Relaxed structures from a DFT study of these cases:
- N on O's site near the interface of amorphous HfO2 on amorphous InGa3Zn2O8
- N on O's site with added H near the interface of amorphous HfO2 on amorphous InGa3Zn2O8

They can include metastable forms and reference structures, such as a clean host or a free molecule. Learned potentials proposed many of the starting structures, and made any amorphous part.

A periodic cell (Ga30Hf40In10NO159Zn20, charge +1), relaxed in r2SCAN:
260
Lattice="11 0 0 0 11 0 0 0 25.96" pbc="T T T"
O 6.281 8.397 0.023
Ga 0.87 4.846 0.192
O 0.629 1.337 0.385
Ga 1.816 9.371 0.557
O 4.526 5.742 0.747
O 4.29 10.989 0.666
O 0.472 8.124 0.872
O 3.443 8.455 0.923
Zn 4.777 1.893 0.976
O 10.284 5.848 0.959
In 9.751 2.432 1.097
O 7.704 9.962 1.317
Zn 7.283 0.847 1.705
O 1.841 5.53 1.674
O 7.188 5.862 1.705
Zn 7.089 7.97 1.775
In 9.819 9.801 1.812
O 1.088 10.394 1.952
Ga 1.423 1.307 2.128
Zn 5.713 4.57 2.07
Ga 4.503 9.775 2.096
O 3.175 2.037 2.172
O 6.235 2.616 2.151
Ga 0.528 6.789 2.275
O 9.005 7.791 2.34
O 0.603 3.047 2.381
O 9.354 0.841 2.469
Ga 8.905 5.616 2.522
In 3.49 6.76 2.478
O 8.914 3.727 2.554
Zn 2.635 3.846 2.7
O 5.241 8.081 2.866
O 5.798 0.057 2.971
O 1.734 7.878 3.163
O 4.249 4.885 3.381
O 3.379 10.187 3.508
Zn 7.584 2.848 3.631
O 10.603 5.82 3.565
Zn 4.099 1.035 3.698
Ga 1.534 9.693 3.741
Ga 0.156 4.077 3.885
O 10.357 9.625 3.973
O 1.192 0.776 4.078
O 8.191 6.046 4.287
In 10.101 0.787 4.51
In 9.094 7.941 4.495
Ga 6.769 10.641 4.46
O 1.891 4.251 4.571
Ga 5.492 7.874 4.713
O 7.135 8.878 4.684
O 8.032 0.975 4.92
O 3.453 6.865 4.88
O 10.224 2.971 5.023
O 6.67 3.527 5.136
O 3.723 2.094 5.196
Ga 3.467 5.02 5.171
Ga 7.242 5.183 5.55
O 1.641 9.297 5.612
O 5.893 6.401 5.698
O 5.886 0.231 5.962
In 1.943 1.34 5.991
Ga 2.789 7.997 6.143
Zn 5.099 2.93 6.171
O 4.611 8.653 6.331
O 9.742 7.906 6.465
O 10.773 0.324 6.551
Ga 7.457 1.114 6.75
Zn 0.018 9.331 6.694
Ga 10.412 3.404 6.795
O 4.081 4.528 6.861
Ga 4.72 10.376 7.074
O 1.043 2.701 7.3
O 7.922 5.191 7.289
O 10.514 5.155 7.278
N 2.954 10.956 7.263
Zn 5.652 7.181 7.408
O 6.287 2.3 7.592
O 9.06 2.312 7.563
Ga 9.112 6.618 7.624
O 2.034 7.42 7.717
O 8.279 10.757 7.788
Ga 9.908 0.607 8.205
O 7.393 7.637 8.223
Zn 0.926 5.863 8.257
O 5.739 10.392 8.618
In 7.677 3.6 8.678
O 0.352 9.816 8.67
Ga 4.184 4.649 8.795
Ga 7.427 9.409 8.841
Ga 2.176 10.335 8.845
O 4.54 6.648 8.896
Zn 1.746 2.619 9.009
O 3.768 2.828 9.142
Zn 5.445 1.51 9.171
O 10.184 6.886 9.216
Ga 2.835 7.38 9.457
O 5.995 4.605 9.607
O 2.365 5.444 9.585
O 3.409 9.167 9.627
O 1.935 0.757 9.964
O 9.892 1.01 10.034
Ga 10.702 8.671 10.011
O 7.141 2.023 10.086
O 8.928 9.324 10.117
In 6.315 6.632 10.189
O 8.847 4.144 10.443
O 6.417 8.816 10.476
O 1.308 7.798 10.603
Ga 4.859 9.874 10.62
Ga 9.547 5.855 10.681
O 4.826 0.706 10.78
O 1.153 3.126 10.76
Ga 8.295 0.912 11.009
Zn 0.473 0.418 11.128
In 3.275 2.001 11.21
O 8.138 6.848 11.194
Ga 1.841 4.803 11.406
Zn 7.197 3.466 11.544
O 3.551 4.039 11.666
O 10.967 5.297 11.684
Ga 7.953 8.798 11.673
O 5.057 6.719 11.876
O 0.062 9.588 11.854
In 10.264 3.13 12.015
O 7.694 10.662 12.213
O 4.595 9.455 12.399
O 8.323 2.095 12.488
Ga 4.72 5.083 12.533
Ga 1.119 8.029 12.489
O 10.962 1.277 12.802
O 2.102 6.31 12.818
O 2.8 0.924 12.923
O 6.234 4.155 12.966
Zn 5.691 8.074 13.182
O 1.281 3.699 13.331
O 10.579 7.389 13.403
O 7.592 8.235 13.376
Zn 10.358 10.405 13.464
Zn 3.443 10.218 13.634
O 9.701 4.18 13.81
Hf 0.247 5.5 13.872
O 2.114 8.624 14.03
Hf 7.397 0.798 14.089
Hf 1.536 1.915 14.108
O 4.295 5.247 14.379
Zn 8.933 7.446 14.55
O 5.71 2.026 14.695
Hf 3.169 6.925 14.71
O 8.913 10.668 14.731
O 4.915 7.954 14.949
Hf 5.746 4.02 15.039
O 0.538 10.816 15.041
O 8.442 2.127 15.332
O 6.114 10.614 15.265
O 1.657 5.668 15.367
O 3.002 2.419 15.498
O 3.298 10.566 15.531
O 7.337 5.06 15.588
O 10.069 5.942 15.612
O 0.356 2.219 15.749
Hf 9.138 4.071 15.814
Hf 9.925 0.849 16.104
Hf 4.588 0.992 16.111
O 7.948 7.886 16.153
Hf 1.554 9.47 16.161
Hf 6.161 8.865 16.428
O 2.694 7.686 16.593
O 10.985 8.11 16.695
O 5.402 3.942 17.019
O 10.954 4.128 17.068
Hf 0.68 6.209 17.083
Hf 1.814 2.995 17.15
O 5.467 7.183 17.533
O 10.13 10.384 17.494
O 5.938 1.207 17.606
O 8.434 4.273 17.722
Hf 9.132 8.498 17.742
Hf 6.849 5.629 17.796
O 9.505 1.837 17.878
O 3.487 1.881 17.891
O 4.938 9.711 17.926
O 7.491 9.707 17.891
O 2.14 10.103 17.895
O 2.182 4.829 18.014
Hf 3.679 8.082 18.432
O 1.03 1.784 18.557
O 8.233 6.852 18.681
Hf 5.27 2.846 18.795
Hf 10.048 3.651 18.906
O 10.748 5.771 18.912
O 1.651 7.516 18.983
Hf 10.069 0.423 19.247
Hf 6.402 10.943 19.213
Hf 2.668 0.506 19.32
O 6.069 4.774 19.412
O 10.134 8.444 19.544
O 3.837 6.463 19.674
O 6.911 2.097 19.792
Hf 1.778 5.622 19.923
O 4.623 0.934 19.99
O 3.249 9.422 20.091
O 8.358 10.807 20.114
O 0.768 10.793 20.183
O 0.725 3.903 20.326
O 8.852 4.534 20.274
O 4.183 3.445 20.43
Hf 9.46 6.509 20.448
O 9.849 2.086 20.459
Hf 0.967 8.775 20.513
O 6.134 9.749 20.926
O 2.358 1.609 21.132
Hf 4.745 5.327 21.172
Hf 7.612 3.253 21.28
O 0.408 6.795 21.274
O 8.049 7.691 21.319
Hf 0.551 2.289 21.529
O 2.662 5.595 21.747
Hf 8.095 9.635 21.801
Hf 4.367 9.047 21.863
O 10.262 9.467 21.936
Hf 4.206 2.01 21.993
O 6.641 4.904 21.979
O 5.291 7.182 22.017
O 2.281 8.442 22.154
O 6.224 2.143 22.506
O 9.137 5.729 22.49
O 4.227 10.964 22.522
O 8.705 2.804 22.932
O 4.242 3.973 22.9
Hf 7.232 6.68 22.947
O 0.482 3.475 23.128
Hf 1.631 6.766 23.077
O 0.426 0.935 23.233
O 7.171 8.719 23.483
O 8.659 10.769 23.487
Hf 10.658 10.152 23.738
Hf 9.668 4.367 23.857
O 3.172 1.72 24.021
O 0.339 8.21 23.985
O 4.276 8.923 24.022
Hf 7.105 2.205 24.398
O 3.099 6.358 24.417
O 0.31 5.793 24.519
O 5.79 5.967 24.469
Hf 3.927 10.865 24.557
O 6.075 0.318 24.694
Hf 1.273 2.175 24.666
Hf 4.14 4.479 24.781
O 8.455 6.638 24.751
O 8.028 3.947 25.036
O 1.927 10.305 24.958
Hf 7.494 9.951 25.13
O 5.431 3.009 25.406
Hf 10.188 7.358 25.399
Hf 4.625 7.454 25.361
O 10.671 3.5 25.528
O 2.331 3.821 25.48
O 9.593 9.425 25.499
Zn 7.207 5.494 25.802
O 8.202 1.296 25.906

A periodic cell (Ga30Hf40In10NO159Zn20, net moment 1 μB), relaxed in r2SCAN:
260
Lattice="11 0 0 0 11 0 0 0 25.96" pbc="T T T"
O 6.286 8.365 -0.002
Ga 0.839 4.838 0.208
O 0.58 1.293 0.339
Ga 1.799 9.331 0.579
O 4.29 10.967 0.641
O 4.487 5.72 0.741
O 0.53 8.021 0.803
O 3.44 8.441 0.934
Zn 4.765 1.872 0.978
O 10.254 5.824 0.957
In 9.698 2.423 1.075
O 7.675 9.954 1.314
Zn 7.258 0.847 1.702
O 1.797 5.489 1.707
O 7.141 5.833 1.718
Zn 7.069 7.958 1.776
In 9.753 9.823 1.828
O 0.98 10.361 1.934
Ga 1.364 1.262 2.101
O 3.11 2 2.098
O 6.246 2.585 2.148
Zn 5.69 4.527 2.139
Ga 4.465 9.751 2.089
O 0.526 2.986 2.333
Ga 0.495 6.778 2.282
O 9.018 7.77 2.319
O 9.295 0.87 2.49
Ga 8.861 5.65 2.531
O 8.947 3.756 2.579
In 3.443 6.703 2.555
Zn 2.543 3.783 2.671
O 5.217 8.037 2.856
O 5.741 0.028 2.952
O 1.694 7.899 3.132
O 4.168 4.774 3.36
O 3.28 10.235 3.411
Zn 4.047 1.04 3.647
O 10.56 5.818 3.583
Zn 7.628 2.844 3.65
Ga 0.01 4.016 3.825
Ga 1.47 9.694 3.754
O 10.288 9.643 3.961
O 1.158 0.77 4.105
O 8.108 6.113 4.288
Ga 6.766 10.693 4.417
In 10.073 0.778 4.548
In 9.127 7.936 4.512
O 1.738 4.028 4.554
O 7.191 8.942 4.638
Ga 5.602 7.922 4.665
O 3.173 6.592 4.846
O 7.998 1.022 4.936
O 10.085 2.962 5.025
O 6.604 3.644 5.018
O 3.7 2.187 5.09
Ga 3.3 4.798 5.154
Ga 7.174 5.253 5.586
O 1.548 9.274 5.592
O 5.887 6.544 5.809
O 4.342 8.717 5.829
O 5.835 0.276 5.889
In 2.002 1.364 6.005
Zn 5.137 2.947 6.049
Ga 2.634 7.876 5.977
O 9.688 7.895 6.523
O 10.667 0.268 6.581
Ga 7.381 1.106 6.766
Ga 10.325 3.397 6.79
O 4.035 4.463 6.833
Zn 0.015 9.306 6.76
Ga 4.64 10.242 6.818
O 7.983 5.037 7.241
O 0.922 2.607 7.322
O 10.554 5.143 7.265
N 3.232 0.288 7.448
Zn 5.611 7.496 7.439
O 6.178 2.27 7.574
O 8.975 2.307 7.584
Ga 9.142 6.505 7.641
O 2.021 7.419 7.676
O 8.173 10.803 7.881
O 5.779 9.388 7.976
Ga 9.841 0.655 8.208
Zn 0.935 5.867 8.275
O 7.528 7.385 8.381
Zn 4.603 1.463 8.455
In 7.527 3.543 8.723
Ga 4.137 4.742 8.729
Ga 7.503 9.252 8.715
O 0.494 9.841 8.681
O 4.517 6.704 8.854
Ga 2.287 10.47 8.855
Zn 1.573 2.666 9.066
O 3.562 2.985 9.145
O 10.235 6.853 9.245
Ga 2.832 7.437 9.408
O 5.902 4.643 9.586
O 2.364 5.501 9.605
O 3.408 9.206 9.672
O 1.957 0.852 10.04
O 9.891 1.008 10.047
Ga 10.793 8.688 9.976
O 9.012 9.291 10.017
In 6.321 6.643 10.129
O 4.838 0.63 10.223
O 7.105 2.093 10.185
O 6.467 8.905 10.405
O 8.781 4.233 10.494
O 1.347 7.818 10.617
Ga 4.87 9.87 10.647
O 0.942 3.266 10.74
Ga 9.555 5.894 10.714
Ga 8.267 0.968 10.984
Zn 0.479 0.46 11.143
In 3.528 1.98 11.103
O 8.139 6.931 11.282
Ga 1.816 4.833 11.39
Zn 7.206 3.464 11.606
Ga 8.001 8.91 11.554
O 3.509 4.013 11.692
O 10.967 5.428 11.755
O 5.097 6.726 11.844
O 0.084 9.618 11.842
In 10.255 3.144 12.051
O 7.786 10.662 12.217
O 4.776 9.592 12.437
O 8.382 2.077 12.547
Ga 4.712 5.086 12.483
Ga 1.172 8.079 12.485
O 2.13 6.358 12.826
O 3.034 1.051 12.893
O 0.109 1.315 12.873
O 6.186 4.132 12.996
Zn 5.705 8.058 13.156
O 7.69 8.05 13.221
O 1.324 3.794 13.343
O 10.666 7.49 13.494
Zn 10.407 10.437 13.455
Zn 3.527 10.267 13.639
O 9.722 4.212 13.816
Hf 0.262 5.552 13.88
Hf 1.739 2.043 14.048
O 2.219 8.682 13.99
Hf 7.478 0.84 14.112
O 4.275 5.287 14.33
Zn 9.097 7.569 14.621
O 5.821 2.036 14.733
Hf 3.193 6.955 14.691
O 8.934 10.657 14.739
O 4.969 7.962 14.927
Hf 5.632 4.013 15.069
O 0.467 10.633 15.081
O 8.576 2.126 15.339
O 6.146 10.611 15.279
O 1.67 5.722 15.367
O 3.211 2.593 15.466
O 3.277 10.674 15.516
O 7.253 5.045 15.601
O 10.054 5.969 15.627
O 0.63 2.042 15.755
Hf 9.079 4.122 15.792
Hf 10.025 0.824 16.1
Hf 4.654 1.003 16.119
O 7.984 8.003 16.071
Hf 1.61 9.449 16.165
Hf 6.157 8.872 16.449
O 2.764 7.702 16.591
O 0.013 8.1 16.722
O 10.955 4.067 16.98
Hf 1.886 2.988 17.144
O 5.388 3.93 17.072
Hf 0.674 6.189 17.086
O 5.494 7.161 17.54
O 10.069 10.374 17.519
O 5.974 1.184 17.632
O 8.431 4.241 17.711
Hf 6.821 5.574 17.829
Hf 9.138 8.487 17.755
O 3.513 1.839 17.865
O 9.576 1.816 17.874
O 4.916 9.699 17.922
O 2.122 10.124 17.899
O 2.171 4.829 18.004
O 7.461 9.639 17.955
Hf 3.693 8.051 18.456
O 1.083 1.831 18.589
O 8.236 6.821 18.636
Hf 5.276 2.809 18.837
Hf 10.078 3.625 18.876
O 10.743 5.735 18.883
O 1.66 7.498 18.976
Hf 10.055 0.406 19.271
Hf 2.66 0.506 19.326
Hf 6.401 10.917 19.251
O 6.084 4.725 19.46
O 10.133 8.416 19.545
O 3.842 6.419 19.676
O 6.92 2.064 19.812
Hf 1.779 5.611 19.93
O 4.617 0.919 19.993
O 3.245 9.394 20.095
O 8.353 10.789 20.132
O 8.854 4.503 20.238
O 0.766 10.775 20.169
O 0.719 3.905 20.33
O 4.162 3.424 20.442
Hf 9.455 6.475 20.438
O 9.848 2.078 20.461
Hf 0.968 8.76 20.518
O 6.13 9.732 20.958
O 2.346 1.597 21.147
Hf 4.729 5.297 21.213
Hf 7.617 3.248 21.284
O 0.404 6.773 21.253
O 8.043 7.662 21.3
Hf 0.542 2.295 21.541
O 2.649 5.581 21.755
Hf 8.108 9.602 21.818
Hf 4.354 9.027 21.884
O 10.269 9.464 21.929
Hf 4.187 1.997 22.028
O 6.631 4.879 22
O 5.288 7.162 22.016
O 2.265 8.424 22.16
O 9.134 5.698 22.446
O 6.209 2.128 22.493
O 4.198 10.946 22.522
O 8.682 2.813 22.948
O 4.224 3.962 22.919
Hf 7.231 6.654 22.948
O 0.449 3.479 23.13
Hf 1.611 6.743 23.092
O 0.422 0.923 23.225
O 7.224 8.675 23.498
O 8.668 10.745 23.489
Hf 10.659 10.139 23.751
Hf 9.621 4.39 23.896
O 3.147 1.699 24.027
O 0.289 8.179 23.955
O 4.278 8.899 24.022
Hf 7.084 2.179 24.396
O 3.088 6.354 24.409
O 0.296 5.778 24.522
O 5.78 5.948 24.472
Hf 3.894 10.835 24.564
O 6.058 0.292 24.662
Hf 1.242 2.181 24.663
O 8.479 6.489 24.722
Hf 4.123 4.472 24.816
O 1.906 10.247 24.96
O 8.012 3.89 25.092
Hf 7.482 9.951 25.15
O 5.408 2.984 25.401
Hf 10.167 7.344 25.405
Hf 4.614 7.435 25.394
O 10.651 3.489 25.525
O 2.305 3.818 25.485
O 9.586 9.396 25.512
Zn 7.165 5.447 25.822
O 8.194 1.244 25.867

A periodic cell (Ga30Hf40In10NO159Zn20, charge -1), relaxed in r2SCAN:
260
Lattice="11 0 0 0 11 0 0 0 25.96" pbc="T T T"
Ga 0.842 4.844 0.196
O 0.588 1.309 0.342
Ga 1.803 9.33 0.568
O 4.303 10.976 0.64
O 4.49 5.73 0.73
O 0.552 8.004 0.778
O 10.248 5.824 0.947
O 3.45 8.451 0.924
Zn 4.762 1.884 0.976
In 9.698 2.442 1.081
O 7.656 9.975 1.31
Zn 7.257 0.864 1.714
O 1.804 5.488 1.69
O 7.14 5.847 1.703
Zn 7.061 7.97 1.783
In 9.74 9.838 1.82
O 0.974 10.355 1.914
Ga 1.362 1.271 2.104
O 3.108 2.013 2.093
O 6.237 2.597 2.14
Zn 5.696 4.543 2.127
Ga 4.477 9.763 2.09
O 0.527 3.004 2.34
Ga 0.496 6.77 2.264
O 9.014 7.785 2.297
O 9.297 0.881 2.477
Ga 8.853 5.649 2.527
In 3.451 6.722 2.542
O 8.912 3.757 2.572
Zn 2.568 3.798 2.68
O 5.222 8.059 2.862
O 5.736 0.049 2.979
O 1.699 7.881 3.111
O 4.189 4.811 3.353
O 3.273 10.227 3.397
Zn 4.03 1.039 3.65
O 10.546 5.826 3.566
Zn 7.591 2.878 3.665
Ga 1.46 9.678 3.726
Ga 0.049 4.045 3.834
O 10.278 9.654 3.94
O 1.158 0.77 4.069
O 8.085 6.125 4.266
In 10.084 0.796 4.53
O 1.778 4.153 4.528
In 9.103 7.953 4.493
Ga 6.747 10.715 4.458
O 7.176 8.962 4.638
Ga 5.566 7.945 4.691
O 8.017 1.038 4.932
O 3.295 6.683 4.858
O 10.135 2.976 5.021
O 6.552 3.663 5.028
O 3.678 2.177 5.087
Ga 3.354 4.87 5.159
O 1.526 9.236 5.545
Ga 7.145 5.274 5.574
O 5.913 6.597 5.853
O 4.407 8.794 5.917
O 5.876 0.326 5.954
In 2.003 1.281 6.008
Ga 2.705 7.949 6.011
Zn 5.101 2.879 6.106
O 9.722 7.905 6.479
O 10.701 0.283 6.559
Zn 0.033 9.315 6.747
Ga 7.47 1.119 6.777
Ga 10.414 3.402 6.784
O 4.053 4.47 6.834
Ga 4.659 10.359 6.936
O 8.024 5.095 7.197
O 1.012 2.638 7.291
O 10.582 5.15 7.269
N 3.111 0.194 7.408
O 6.312 2.349 7.549
Zn 5.643 7.598 7.476
O 9.072 2.307 7.584
Ga 9.159 6.557 7.619
O 2.056 7.455 7.687
O 8.226 10.809 7.916
O 5.79 9.498 8.098
Ga 9.916 0.617 8.232
Zn 0.963 5.897 8.261
O 7.551 7.452 8.353
In 7.691 3.62 8.675
Ga 4.202 4.741 8.727
O 0.409 9.869 8.697
Ga 7.522 9.284 8.816
Ga 2.272 10.438 8.847
O 4.56 6.704 8.864
Zn 1.741 2.629 8.999
Zn 5.33 1.73 9.081
O 3.731 2.954 9.186
O 10.262 6.873 9.212
Ga 2.86 7.428 9.425
O 5.998 4.633 9.556
O 2.397 5.496 9.591
O 3.403 9.197 9.695
O 1.924 0.807 10.03
Ga 10.765 8.68 10.001
O 9.875 1.033 10.065
O 7.097 2.088 10.097
In 6.368 6.641 10.148
O 8.992 9.296 10.136
O 8.865 4.181 10.444
O 4.805 0.615 10.501
O 6.463 8.881 10.474
O 1.336 7.809 10.618
O 1.095 3.194 10.729
Ga 9.573 5.894 10.681
Ga 4.848 9.812 10.72
Ga 8.246 0.958 10.987
Zn 0.45 0.428 11.14
In 3.347 1.975 11.171
O 8.161 6.855 11.238
Ga 1.852 4.826 11.373
Zn 7.243 3.512 11.557
O 3.529 4.013 11.719
O 10.989 5.351 11.706
Ga 7.979 8.815 11.687
O 5.12 6.712 11.853
O 0.103 9.609 11.878
In 10.288 3.136 12
O 7.694 10.7 12.209
O 8.358 2.115 12.492
Ga 4.732 5.088 12.495
Ga 1.156 8.055 12.495
O 4.638 9.448 12.474
O 0.033 1.3 12.848
O 2.132 6.34 12.827
O 2.929 0.987 12.944
O 6.225 4.138 12.973
Zn 5.744 8.039 13.218
O 1.304 3.739 13.344
O 10.627 7.433 13.443
O 7.636 8.288 13.398
Zn 10.388 10.405 13.474
Zn 3.48 10.233 13.672
O 9.721 4.197 13.799
Hf 0.26 5.528 13.863
Hf 7.438 0.803 14.079
Hf 1.624 1.974 14.083
O 2.148 8.644 14.053
O 4.298 5.265 14.351
Zn 8.958 7.495 14.544
O 5.764 2.026 14.695
Hf 3.186 6.934 14.706
O 8.933 10.675 14.739
Hf 5.705 4.016 15.033
O 4.933 7.947 14.979
O 0.516 10.737 15.068
O 8.512 2.137 15.326
O 6.135 10.62 15.286
O 1.667 5.684 15.364
O 3.1 2.504 15.492
O 7.299 5.062 15.58
O 10.067 5.961 15.61
O 3.297 10.614 15.557
O 0.493 2.132 15.771
Hf 9.109 4.108 15.781
Hf 9.971 0.845 16.103
Hf 4.626 1.007 16.109
O 7.955 7.894 16.158
Hf 1.577 9.453 16.166
Hf 6.169 8.865 16.437
O 2.715 7.677 16.607
O 10.997 8.107 16.716
O 5.404 3.927 17.029
O 10.951 4.1 17.022
Hf 1.851 2.991 17.148
Hf 0.674 6.197 17.071
O 10.105 10.382 17.508
O 5.953 1.197 17.622
O 5.476 7.174 17.555
O 8.433 4.265 17.703
Hf 9.134 8.491 17.747
Hf 6.838 5.615 17.802
O 9.529 1.826 17.882
O 3.499 1.864 17.887
O 4.943 9.697 17.948
O 7.488 9.689 17.921
O 2.142 10.097 17.908
O 2.173 4.831 18.01
Hf 3.683 8.071 18.445
O 1.052 1.799 18.573
O 8.23 6.838 18.676
Hf 5.274 2.833 18.809
Hf 10.054 3.64 18.88
O 10.742 5.758 18.891
O 1.651 7.515 18.992
Hf 6.397 10.927 19.232
Hf 10.058 0.413 19.261
Hf 2.663 0.505 19.323
O 6.066 4.76 19.42
O 10.128 8.434 19.55
O 3.828 6.441 19.677
O 6.914 2.087 19.797
Hf 1.771 5.624 19.922
O 4.619 0.927 19.995
O 3.246 9.41 20.104
O 8.351 10.803 20.13
O 8.843 4.516 20.242
O 0.766 10.786 20.177
O 0.714 3.907 20.319
O 4.174 3.435 20.433
Hf 9.452 6.491 20.438
O 9.842 2.084 20.462
Hf 0.962 8.77 20.52
O 6.131 9.743 20.951
O 2.347 1.611 21.136
Hf 4.727 5.312 21.188
Hf 7.614 3.25 21.281
O 0.398 6.785 21.263
O 8.045 7.68 21.309
Hf 0.54 2.3 21.531
O 2.643 5.585 21.749
Hf 8.102 9.62 21.815
Hf 4.357 9.038 21.876
O 10.263 9.479 21.932
Hf 4.193 2.004 22.01
O 6.628 4.889 21.978
O 5.287 7.172 22.01
O 2.265 8.433 22.163
O 9.126 5.703 22.446
O 6.212 2.133 22.489
O 4.2 10.956 22.52
O 8.681 2.816 22.946
O 4.227 3.967 22.907
Hf 7.227 6.665 22.941
O 0.445 3.482 23.123
Hf 1.61 6.752 23.084
O 0.422 0.928 23.222
O 7.213 8.689 23.495
O 8.664 10.756 23.493
Hf 10.654 10.148 23.75
Hf 9.622 4.396 23.889
O 3.147 1.706 24.023
O 0.282 8.188 23.95
O 4.279 8.91 24.019
Hf 7.087 2.188 24.395
O 3.089 6.362 24.402
O 0.292 5.784 24.513
O 5.778 5.953 24.459
Hf 3.897 10.846 24.56
O 6.057 0.302 24.656
Hf 1.243 2.185 24.659
O 8.473 6.508 24.715
Hf 4.124 4.479 24.799
O 1.91 10.257 24.956
O 8.01 3.905 25.082
Hf 7.476 9.959 25.149
O 5.407 2.993 25.393
Hf 4.616 7.443 25.384
Hf 10.164 7.351 25.402
O 10.65 3.494 25.52
O 2.305 3.826 25.465
O 9.584 9.405 25.517
Zn 7.164 5.462 25.811
O 8.192 1.261 25.867
O 6.289 8.367 25.955
